Relaxed structures: C2/m NbTe2(20-1) on P3121 IrGe4(0001)

3 cells of NbTe2(20-1) on 3 of IrGe4(0001), with [1-32] along [1-100]; the film is strained by −2.6% and −4.4% in the plane and +3.4% along its normal. The learned potential PET-MAD placed the film on the substrate, for up to three pairs of terminations. DFT then relaxed up to 6 Å on each side of the interface, with the rest of the substrate held and the rest of the film rigid, and the same atoms of each slab alone.

The interface (60 Ge, 15 Ir, 18 Nb and 36 Te atoms), relaxed in r2SCAN+rVV10:
129
Lattice="0 10.7492 0 -9.3091 -5.3746 0 0 0 38.4" pbc="T T F"
Ge -9.065 -0.278 6.649
Ge -2.859 -0.278 6.649
Ge -6.359 0.137 6.593
Ge -0.152 0.137 6.593
Ge -5.962 5.097 6.649
Ge -3.255 5.511 6.593
Ge -6.304 2.642 7.544
Ge -0.098 2.642 7.544
Ge -3.201 8.017 7.544
Ir -7.226 -1.612 8.202
Ir -4.122 3.762 8.202
Ir -1.019 9.137 8.202
Ge -3.916 1.301 8.458
Ge -7.019 6.676 8.458
Ge -0.813 6.676 8.458
Ge -4.998 -2.044 9.287
Ge -6.413 0.452 9.335
Ge -0.207 0.452 9.335
Ge -8.101 3.331 9.287
Ge -1.895 3.331 9.287
Ge -3.31 5.826 9.335
Ge -8.433 -1.418 10.285
Ge -5.33 3.957 10.285
Ge -2.227 9.331 10.285
Ir -4.244 0.026 10.684
Ir -7.347 5.401 10.684
Ir -1.141 5.401 10.684
Ge -8.337 1.413 10.998
Ge -2.131 1.413 10.998
Ge -5.234 6.787 10.998
Ge -8.116 -3.309 11.957
Ge -6.44 -0.405 11.957
Ge -5.013 2.066 11.957
Ge -3.337 4.969 11.957
Ge -1.91 7.441 11.957
Ge -0.234 10.344 11.957
Ge -3.9 -1.178 12.866
Ge -7.003 4.197 12.866
Ge -0.797 4.197 12.866
Ir -7.189 1.703 13.253
Ir -0.983 1.703 13.253
Ir -4.086 7.078 13.253
Ge -6.339 -2.572 13.612
Ge -3.226 2.801 13.573
Ge -0.12 8.194 13.633
Ge -8.604 0.004 14.52
Ge -2.352 -0.032 14.516
Ge -5.489 5.376 14.526
Ge -5.795 0.017 14.583
Ge -8.873 5.409 14.61
Ge -2.718 5.389 14.676
Ge -6.396 2.508 15.534
Ge -0.22 2.545 15.525
Ge -3.229 7.907 15.496
Ir -4.147 3.603 15.748
Ir -7.222 -1.694 15.832
Ir -0.949 9.055 15.88
Ge -3.945 1.126 16.037
Ge -7.061 6.557 16.14
Ge -0.833 6.527 16.157
Ge -5.104 -1.966 17.075
Ge -2.052 3.537 17.082
Ge -8.116 3.391 17.183
Ge -0.242 0.364 17.321
Ge -6.495 0.441 17.353
Ge -5.118 4.587 17.719
Ge -8.48 -1.337 17.929
Ge -3.135 6.649 17.932
Ge -2.402 9.15 17.927
Ir -4.208 0.019 18.207
Ge -2.256 1.397 18.34
Ir -7.28 5.446 18.324
Ir -1.101 5.41 18.35
Ge -8.437 1.426 18.685
Ge -5.508 7.022 18.902
Te -4.492 3.393 20.71
Te -4.558 -0.094 20.784
Te -1.463 1.685 20.847
Te -1.496 8.908 20.765
Te -1.489 5.202 20.925
Te -7.726 5.168 20.962
Te -7.724 -1.851 21.073
Te -7.783 1.67 21.309
Te -4.632 7.03 21.477
Nb -0.889 7.191 22.75
Nb -3.35 -1.526 22.799
Nb -6.245 -0.084 22.843
Nb -0.674 -0.033 22.785
Nb -3.447 1.672 22.802
Nb -6.217 3.464 22.776
Nb -3.417 4.804 22.811
Nb -7.07 -3.746 22.866
Nb -0.629 3.263 22.857
Te -8.7 -0.058 24.322
Te -8.636 3.445 24.371
Te -5.59 -1.979 24.607
Te -2.706 7.038 24.637
Te -5.587 5.262 24.661
Te -5.548 1.692 24.767
Te -8.852 -3.766 24.868
Te -2.487 -0.05 24.872
Te -2.486 3.377 24.904
Te -7.648 -1.757 27.878
Te -4.614 -0.083 27.919
Te -7.717 1.709 27.919
Te -1.442 5.409 27.878
Te -4.545 7.201 27.878
Te -1.511 8.875 27.919
Te -1.463 1.804 28.351
Te -4.566 3.596 28.351
Te -7.67 5.388 28.351
Nb -6.419 -3.212 29.84
Nb -0.213 3.954 29.84
Nb -3.316 5.745 29.84
Nb -3.531 -1.79 29.893
Nb -0.647 -0.364 29.942
Nb -6.634 0.001 29.893
Nb -3.75 1.428 29.942
Nb -6.853 3.219 29.942
Nb -0.428 7.167 29.893
Te -8.707 -3.585 31.471
Te -2.501 3.581 31.471
Te -5.604 5.373 31.471
Te -5.562 -1.719 31.875
Te -2.517 -0.017 31.908
Te -8.665 0.073 31.875
Te -5.62 1.774 31.908
Te -8.723 3.566 31.908
Te -2.459 7.239 31.875

The strained slab of C2/m NbTe2(20-1) alone (18 Nb and 36 Te atoms), relaxed in r2SCAN+rVV10:
54
Lattice="0 10.7492 0 -9.3091 -5.3746 0 0 0 24" pbc="T T F"
Te -4.566 -0.143 6.526
Te -7.669 1.649 6.526
Te -1.463 8.815 6.526
Te -1.505 1.576 6.561
Te -4.608 3.367 6.561
Te -7.711 5.159 6.561
Te -7.666 -1.929 6.937
Te -1.46 5.237 6.937
Te -4.563 7.029 6.937
Nb -3.338 -1.601 8.512
Nb -0.437 -0.159 8.545
Nb -6.441 0.19 8.512
Nb -3.54 1.633 8.545
Nb -6.643 3.425 8.545
Nb -0.235 7.357 8.512
Nb -0.635 3.08 8.602
Nb -3.738 4.872 8.602
Nb -6.841 6.663 8.602
Te -5.622 -1.974 10.091
Te -8.726 -0.183 10.091
Te -2.519 6.983 10.091
Te -2.456 -0.072 10.509
Te -5.559 1.719 10.509
Te -8.662 3.511 10.509
Te -8.731 -3.774 10.552
Te -2.525 3.393 10.552
Te -5.628 5.184 10.552
Te -7.608 -1.828 13.438
Te -1.402 5.338 13.438
Te -4.505 7.13 13.438
Te -4.574 -0.153 13.479
Te -7.678 1.638 13.479
Te -1.471 8.804 13.479
Te -1.424 1.734 13.911
Te -4.527 3.525 13.911
Te -7.63 5.317 13.911
Nb -6.38 -3.283 15.401
Nb -0.173 3.883 15.401
Nb -3.276 5.675 15.401
Nb -3.491 -1.861 15.454
Nb -6.594 -0.07 15.454
Nb -3.71 1.357 15.502
Nb -6.813 3.149 15.502
Nb -0.388 7.096 15.454
Nb -0.607 10.315 15.502
Te -8.667 -3.656 17.031
Te -2.461 3.51 17.031
Te -5.564 5.302 17.031
Te -5.522 -1.79 17.436
Te -8.625 0.002 17.436
Te -2.419 7.168 17.436
Te -2.478 -0.088 17.468
Te -5.581 1.704 17.468
Te -8.684 3.495 17.468

The interface (60 Ge, 15 Ir, 18 Nb and 36 Te atoms), relaxed in r2SCAN+rVV10:
129
Lattice="0 10.7492 0 -9.3091 -5.3746 0 0 0 38.4" pbc="T T F"
Ge -9.256 -5.18 6.55
Ge -6.153 0.194 6.55
Ge -3.05 5.569 6.55
Ge -6.269 2.762 7.259
Ge -0.063 2.762 7.259
Ge -3.166 8.137 7.259
Ir -7.17 -1.633 7.903
Ir -4.067 3.742 7.903
Ir -0.964 9.116 7.903
Ge -7.238 -4.151 8.063
Ge -4.135 1.224 8.063
Ge -1.032 6.599 8.063
Ge -5.004 -2.041 9.011
Ge -8.107 3.334 9.011
Ge -1.901 3.334 9.011
Ge -6.494 0.524 9.082
Ge -0.287 0.524 9.082
Ge -3.391 5.899 9.082
Ge -8.438 -1.441 9.949
Ge -5.335 3.933 9.949
Ge -2.232 9.308 9.949
Ir -4.248 0.016 10.384
Ir -7.351 5.39 10.384
Ir -1.145 5.39 10.384
Ge -8.386 1.428 10.716
Ge -2.18 1.428 10.716
Ge -5.283 6.802 10.716
Ge -6.46 -0.429 11.638
Ge -3.357 4.946 11.638
Ge -0.254 10.321 11.638
Ge -8.129 -3.318 11.665
Ge -5.026 2.057 11.665
Ge -1.923 7.432 11.665
Ge -3.9 -1.178 12.567
Ge -7.003 4.197 12.567
Ge -0.797 4.197 12.567
Ir -7.189 1.703 12.954
Ir -0.983 1.703 12.954
Ir -4.086 7.078 12.954
Ge -6.339 -2.586 13.341
Ge -3.236 2.788 13.341
Ge -0.133 8.163 13.341
Ge -8.556 -0.02 14.233
Ge -2.395 -0.004 14.221
Ge -8.846 5.359 14.223
Ge -5.478 5.363 14.205
Ge -2.627 5.363 14.233
Ge -5.741 0.007 14.295
Ge -6.381 2.518 15.227
Ge -0.164 2.536 15.186
Ge -3.287 7.866 15.245
Ir -4.119 3.696 15.502
Ir -1.023 9.04 15.511
Ir -7.184 -1.696 15.588
Ge -7.048 6.526 15.831
Ge -0.83 6.523 15.832
Ge -3.939 1.198 15.897
Ge -0.324 0.385 16.818
Ge -8.173 3.37 16.848
Ge -2.008 3.414 16.833
Ge -5.044 -1.946 16.941
Ge -6.492 0.389 17.05
Ge -3.463 5.787 16.961
Ge -8.674 -1.541 17.587
Ge -2.371 -1.265 17.571
Ge -5.382 4.119 17.626
Ir -7.424 5.432 18.007
Ir -4.232 0.167 18.146
Ir -1.134 5.484 18.055
Ge -8.389 1.38 18.351
Ge -5.478 6.813 18.421
Ge -2.125 1.592 18.514
Ge -2.187 7.453 18.892
Ge -8.878 -3.651 19.039
Ge -4.517 2.417 19.104
Te -1.131 4.881 20.825
Te -7.293 -2.195 20.921
Te -4.269 -0.498 20.923
Te -7.358 1.323 20.937
Te -4.228 6.737 20.905
Te -1.095 8.482 21.07
Te -7.335 4.925 21.405
Te -1.113 1.352 21.607
Te -4.237 3.095 21.636
Nb -2.932 5.31 22.838
Nb -9.195 -1.822 22.88
Nb -6.313 -0.416 22.916
Nb -0.085 6.665 22.917
Nb -6.14 7.089 22.9
Nb -3.21 8.511 22.92
Nb -3.453 0.869 23.102
Nb -6.622 2.758 23.081
Nb -0.291 9.919 23.145
Te -5.271 4.889 24.449
Te -8.39 -4.032 24.521
Te -2.195 3.092 24.462
Te -5.245 -2.166 24.898
Te -8.324 -0.38 24.929
Te -2.13 6.77 24.895
Te -5.334 1.286 25.023
Te -2.21 -0.547 25.073
Te -8.426 3.047 25.077
Te -1.018 1.535 27.926
Te -4.121 3.326 27.926
Te -7.224 5.118 27.926
Te -7.293 -2.165 27.966
Te -1.087 5.001 27.966
Te -4.19 6.792 27.966
Te -4.143 -0.278 28.398
Te -7.246 1.513 28.398
Te -1.04 8.679 28.398
Nb -2.892 1.871 29.888
Nb -0.004 3.293 29.941
Nb -5.995 3.663 29.888
Nb -3.107 5.085 29.941
Nb -9.098 5.454 29.888
Nb -6.21 6.876 29.941
Nb -6.429 -0.655 29.989
Nb -0.223 6.511 29.989
Nb -3.326 8.303 29.989
Te -2.077 -0.293 31.518
Te -5.18 1.499 31.518
Te -8.283 3.29 31.518
Te -8.241 -3.802 31.923
Te -2.035 3.364 31.923
Te -5.138 5.156 31.923
Te -5.197 -2.1 31.956
Te -8.3 -0.308 31.956
Te -2.094 6.858 31.956

The interface (60 Ge, 15 Ir, 18 Nb and 36 Te atoms), relaxed in r2SCAN+rVV10:
129
Lattice="0 10.7492 0 -9.3091 -5.3746 0 0 0 38.4" pbc="T T F"
Ge -3.766 -1.3 6.603
Ge -6.869 4.074 6.603
Ge -0.663 4.074 6.603
Ir -7.211 1.736 7.178
Ir -1.005 1.736 7.178
Ir -4.108 7.111 7.178
Ge -6.201 -2.496 7.443
Ge -9.304 2.879 7.443
Ge -3.098 2.879 7.443
Ge -5.635 0.031 7.903
Ge -8.738 5.406 7.903
Ge -2.531 5.406 7.903
Ge -8.552 -0.02 8.265
Ge -2.345 -0.02 8.265
Ge -5.449 5.355 8.265
Ge -6.343 2.627 9.206
Ge -0.137 2.627 9.206
Ge -3.24 8.002 9.206
Ir -7.18 -1.703 9.575
Ir -4.077 3.672 9.575
Ir -0.974 9.046 9.575
Ge -3.957 1.132 9.865
Ge -7.06 6.507 9.865
Ge -0.854 6.507 9.865
Ge -6.42 0.408 10.745
Ge -0.214 0.408 10.745
Ge -3.317 5.783 10.745
Ge -5.03 -2.05 10.847
Ge -8.133 3.324 10.847
Ge -1.927 3.324 10.847
Ge -8.379 -1.408 11.74
Ge -5.276 3.966 11.74
Ge -2.173 9.341 11.74
Ir -4.24 0 12.127
Ir -7.343 5.375 12.127
Ir -1.137 5.375 12.127
Ge -8.379 1.408 12.514
Ge -2.173 1.408 12.514
Ge -5.276 6.783 12.514
Ge -8.116 -3.309 13.423
Ge -6.44 -0.405 13.423
Ge -5.013 2.066 13.423
Ge -3.337 4.969 13.423
Ge -1.91 7.441 13.423
Ge -0.234 10.344 13.423
Ge -6.996 4.196 14.315
Ge -0.851 4.166 14.338
Ge -3.926 -1.131 14.412
Ir -7.172 1.736 14.71
Ir -0.965 1.684 14.727
Ir -4.082 7.114 14.732
Ge -6.354 -2.578 15.109
Ge -3.241 2.701 15.128
Ge -0.135 8.13 15.1
Ge -8.568 -0.007 15.867
Ge -8.768 5.356 15.968
Ge -5.552 5.412 15.953
Ge -2.661 5.407 15.973
Ge -2.299 -0.036 16.105
Ge -5.745 0.101 16.07
Ge -6.224 2.613 16.965
Ge -0.087 2.416 17.064
Ge -3.271 8.018 17.108
Ir -7.241 -1.656 17.232
Ir -4.045 3.754 17.232
Ir -0.818 9.006 17.302
Ge -0.92 6.53 17.473
Ge -3.918 1.221 17.712
Ge -6.835 6.696 17.882
Ge -5.056 -1.206 18.318
Ge -1.843 3.711 18.32
Ge -4.347 5.908 18.455
Ge -9.082 -5.104 18.584
Ge -8.229 2.519 18.669
Ge -8.454 -0.211 18.832
Te -2.558 -0.724 20.89
Te -2.511 2.833 20.945
Te -2.566 6.402 20.885
Te -5.517 -2.533 20.983
Te -5.571 1.055 20.971
Te -5.585 4.609 20.985
Te -8.766 -4.34 21.5
Te -8.721 2.822 21.478
Te -8.753 -0.722 21.566
Nb -4.567 -0.705 22.946
Nb -1.917 1.027 22.898
Nb -1.95 4.634 22.903
Nb -4.567 6.371 22.948
Nb -1.951 8.213 22.853
Nb -7.198 -2.539 23.047
Nb -4.566 2.834 22.957
Nb -7.192 1.077 23.086
Nb -7.229 4.622 23.068
Te -0.382 2.851 24.449
Te -0.405 6.45 24.448
Te -0.416 9.982 24.464
Te -3.613 1.047 24.945
Te -3.627 8.209 24.897
Te -6.567 -0.753 25.023
Te -6.562 2.849 25.049
Te -3.631 4.624 24.955
Te -6.579 6.418 25.019
Te -9.009 -4.337 27.947
Te -9.009 -0.754 27.947
Te -9.009 2.829 27.947
Te -2.667 -0.752 27.988
Te -2.667 2.831 27.988
Te -2.667 6.414 27.988
Te -5.876 -2.537 28.42
Te -5.876 1.046 28.42
Te -5.876 4.629 28.42
Nb -8.363 -2.545 29.909
Nb -8.363 1.038 29.909
Nb -8.363 4.621 29.909
Nb -4.407 -0.745 30.011
Nb -1.73 1.039 29.962
Nb -4.407 2.838 30.011
Nb -1.73 4.622 29.962
Nb -4.407 6.421 30.011
Nb -1.73 8.205 29.962
Te -6.896 -0.75 31.54
Te -6.896 2.833 31.54
Te -6.896 6.416 31.54
Te -0.776 2.834 31.944
Te -0.776 6.417 31.944
Te -0.776 10 31.944
Te -3.772 1.048 31.977
Te -3.772 4.631 31.977
Te -3.772 8.214 31.977
